Relaxed structures from a DFT study of Al on Hf's site in a stack of monoclinic HfO2(010) between TiN(001) electrodes

They can include metastable forms and reference structures, such as a clean host or a free molecule. Learned potentials proposed many of the starting structures, and made any amorphous part.

A periodic cell (AlHf55N60O112Ti60), relaxed in r2SCAN:
288
Lattice="10.59 0 0 3.6134 10.0883 0 0.1023 0.1834 29.9502" pbc="T T T"
Ti 3.303 1.402 0.031
Ti 8.036 4.913 0.027
N 5.968 5.32 0.018
Ti 3.902 5.822 -0.001
N 12.428 6.177 0.023
Ti 6.291 7.426 0.026
Ti 8.659 9.116 0.012
N 6.587 9.496 0.021
N 9.424 0.265 0.061
Ti 7.383 0.68 0.057
N 5.316 1.107 0.069
Ti 9.709 2.376 0.072
Ti 5.713 3.195 0.057
Ti 1.486 4.135 0.067
N 10.718 8.684 0.066
Ti 4.486 9.856 0.071
Ti 12.704 8.272 0.164
N 7.387 0.705 2.14
N 3.277 1.532 2.09
Ti 1.222 1.953 2.091
N 9.756 2.395 2.115
Ti 7.704 2.819 2.123
N 5.649 3.223 2.111
Ti 3.594 3.653 2.073
N 1.534 4.059 2.109
Ti 10.076 4.505 2.116
N 8.016 4.913 2.103
Ti 5.965 5.332 2.109
N 3.906 5.744 2.092
Ti 12.429 6.148 2.141
N 10.381 6.591 2.125
Ti 8.326 7.009 2.112
N 6.282 7.415 2.104
Ti 4.238 7.826 2.094
N 12.748 8.267 2.128
N 8.634 9.103 2.133
Ti 6.596 9.509 2.131
N 4.524 9.938 2.115
Ti 9.439 0.305 2.155
Ti 5.326 1.108 2.154
Ti 10.666 8.682 2.169
N 9.446 0.289 4.229
N 5.335 1.131 4.244
Ti 3.277 1.552 4.215
N 1.226 1.969 4.199
Ti 9.759 2.394 4.216
N 7.704 2.816 4.229
Ti 5.647 3.241 4.211
N 3.592 3.648 4.205
Ti 1.536 4.075 4.205
N 10.072 4.496 4.242
Ti 8.017 4.92 4.244
N 5.962 5.329 4.226
Ti 3.913 5.744 4.231
N 12.441 6.171 4.245
Ti 6.277 7.423 4.242
N 4.22 7.847 4.208
Ti 12.749 8.274 4.24
N 6.585 9.532 4.242
Ti 4.527 9.946 4.212
Ti 7.396 0.713 4.253
Ti 10.38 6.599 4.282
N 8.331 7.014 4.252
N 10.695 8.699 4.271
Ti 8.646 9.102 4.267
Ti 9.467 0.3 6.308
Ti 5.336 1.153 6.334
N 3.282 1.556 6.334
Ti 1.24 1.991 6.29
N 9.761 2.401 6.316
Ti 7.693 2.827 6.329
Ti 3.588 3.643 6.315
Ti 5.96 5.328 6.347
N 3.908 5.75 6.332
N 6.276 7.432 6.345
Ti 4.226 7.854 6.313
N 12.759 8.282 6.346
N 4.536 9.959 6.317
N 7.401 0.725 6.374
N 5.643 3.242 6.37
N 1.538 4.079 6.355
Ti 10.07 4.504 6.376
N 8.011 4.919 6.356
Ti 12.441 6.167 6.359
N 10.392 6.603 6.365
Ti 8.34 7.019 6.403
Ti 10.691 8.709 6.397
N 8.647 9.133 6.371
Ti 6.594 9.539 6.362
N 9.485 0.305 8.412
Ti 7.452 0.836 8.446
Ti 3.25 1.618 8.416
N 1.231 1.985 8.377
Ti 9.798 2.353 8.37
N 7.688 2.836 8.435
N 3.569 3.647 8.407
Ti 1.571 4.027 8.446
Ti 7.938 4.832 8.404
Ti 3.918 5.731 8.399
Ti 10.437 6.592 8.391
Ti 6.205 7.422 8.397
N 4.229 7.856 8.378
Ti 12.837 8.328 8.41
Ti 8.658 9.252 8.401
Ti 4.508 9.982 8.381
N 5.352 1.156 8.463
Ti 5.6 3.195 8.523
N 12.454 6.196 8.532
N 10.047 4.511 8.557
N 5.951 5.329 8.56
N 8.361 7.032 8.551
N 10.697 8.744 8.571
N 6.596 9.536 8.56
O 9.794 2.405 10.39
O 3.919 5.734 10.43
O 4.524 9.855 10.425
O 3.186 1.487 10.471
O 6.393 7.409 10.526
O 12.674 8.271 10.531
O 7.882 0.675 10.589
O 5.326 3.35 10.609
O 11.986 4.332 10.589
O 7.942 5.026 10.595
O 10.429 6.613 10.692
Hf 8.36 7.017 10.705
O 8.652 9.066 10.71
Hf 9.994 4.275 10.793
Hf 10.799 9.015 10.768
Hf 6.441 9.623 10.771
Hf 12.672 6.24 10.885
Hf 5.751 5.291 11.18
Hf 9.963 0.66 11.38
Al 3.99 2.612 11.494
O 0.874 1.773 12.369
O 5.121 6.575 12.592
O 4.45 1.457 12.82
O 3.869 3.883 12.804
O 9.67 4.188 12.826
O 6.284 9.266 12.826
O 6.633 4.296 12.936
O 12.599 6.215 12.89
O 8.475 6.807 12.872
O 10.98 8.969 12.856
O 3.336 9.188 12.908
O 8.974 1.426 13.109
Hf 4.762 8.03 13.767
Hf 10.604 2.605 13.851
Hf 5.422 2.954 13.962
Hf 9.872 7.766 14.006
Hf 8.189 4.977 14.128
Hf 2.907 5.136 14.246
Hf 3.738 0.157 14.282
Hf 12.585 9.899 14.31
O 9.954 6.06 14.925
O 5.463 1.168 15.037
O 4.489 6.204 15.007
O 10.619 0.996 15.079
O 1.462 3.735 15.054
O 8.56 8.777 15.184
O 5.957 8.813 15.347
O 4.185 3.693 15.42
O 6.794 3.7 15.378
O 9.356 3.683 15.403
O 11.194 8.668 15.427
O 3.292 8.627 15.462
O 2.738 1.214 15.595
O 7.271 6.198 15.606
O 8.108 1.066 15.783
O 12.565 6.096 15.817
Hf 10.865 5.03 16.4
Hf 5.563 5.151 16.395
Hf 4.675 10.097 16.46
Hf 10.045 10.181 16.455
Hf 7.291 7.853 16.834
Hf 2.859 2.835 16.869
Hf 8.145 2.82 16.873
Hf 12.595 7.815 16.908
O 1.146 1.782 17.519
O 5.603 6.849 17.526
O 10.837 6.771 17.536
O 6.438 1.769 17.596
O 8.723 9.233 17.819
O 1.654 4.204 17.921
O 4.293 4.242 17.902
O 9.588 4.201 17.908
O 3.436 9.263 17.944
O 6.932 4.241 17.977
O 11.375 9.238 18.02
O 6.102 9.277 17.965
O 3.793 1.777 18.289
O 8.217 6.808 18.321
O 9.07 1.767 18.36
O 2.936 6.816 18.389
Hf 10.801 2.831 19.014
Hf 5.522 2.876 19.028
Hf 4.669 7.887 19.044
Hf 9.948 7.864 19.004
Hf 7.378 10.14 19.433
Hf 2.942 5.083 19.457
Hf 8.224 5.067 19.452
Hf 12.655 10.134 19.464
O 5.49 1.125 20.129
O 10.79 1.105 20.099
O 4.677 6.137 20.105
O 9.952 6.15 20.124
O 1.515 3.719 20.447
O 6.815 3.699 20.491
O 11.226 8.749 20.517
O 5.943 8.775 20.468
O 8.592 8.765 20.537
O 4.169 3.71 20.581
O 9.454 3.687 20.568
O 3.302 8.753 20.57
O 2.861 1.118 20.898
O 7.294 6.16 20.898
O 8.149 1.108 20.974
O 12.638 6.157 20.954
Hf 5.606 5.107 21.612
Hf 10.889 5.103 21.581
Hf 4.722 10.205 21.596
Hf 10.025 10.181 21.616
Hf 7.305 7.88 21.998
Hf 12.613 7.9 22.035
Hf 2.892 2.809 22.051
Hf 8.218 2.817 22.119
O 1.151 1.835 22.688
O 5.569 6.856 22.704
O 6.459 1.766 22.836
O 10.922 6.797 22.754
O 9.6 4.319 23.034
O 1.744 4.226 23.095
O 6.939 4.22 23.112
O 4.313 4.256 23.11
O 6.122 9.311 23.074
O 8.723 9.317 23.088
O 11.399 9.275 23.131
O 3.437 9.372 23.058
O 8.248 6.84 23.436
O 9.273 1.803 23.55
O 3.74 1.804 23.602
O 2.945 6.942 23.6
Hf 10.878 3.027 24.218
Hf 9.941 7.887 24.172
Hf 4.704 8.083 24.169
Hf 5.465 2.886 24.279
Hf 2.995 5.186 24.545
Hf 8.172 5.135 24.598
Hf 7.343 10.053 24.63
Hf 12.611 10.084 24.658
O 5.195 1.235 25.531
O 11.85 4.785 25.455
O 4.741 6.537 25.526
O 0.925 1.836 25.644
O 9.369 3.766 25.632
O 6.792 3.914 25.613
O 9.618 6.337 25.583
O 8.561 8.706 25.598
O 11.146 8.867 25.58
O 5.86 9.053 25.615
O 4.125 3.939 25.72
O 3.298 8.852 25.698
O 7.977 1.34 25.769
Hf 10.008 10.151 26.63
Hf 6.04 5.444 26.922
Hf 10.521 4.868 27.05
Hf 7.916 2.865 27.222
Hf 8.499 7.276 27.241
Hf 4.567 8.138 27.231
Hf 1.172 1.84 27.633
O 8.139 5.073 27.733
O 3.195 1.832 27.811
Hf 3.723 3.76 27.779
O 6.441 7.374 27.755
O 9.885 2.813 27.886
O 5.84 3.528 27.894
O 1.648 4.057 27.881
O 4.127 5.941 27.851
O 10.393 6.665 27.926
O 4.511 10.002 27.935
O 8.903 9.169 27.987
O 7.333 1.088 28.06
N 4.29 8.018 29.756
N 1.296 2.09 29.892
N 7.815 3 29.894
N 3.696 3.816 29.893
N 10.175 4.68 29.944
Ti 10.508 6.783 29.939
N 8.429 7.18 29.874
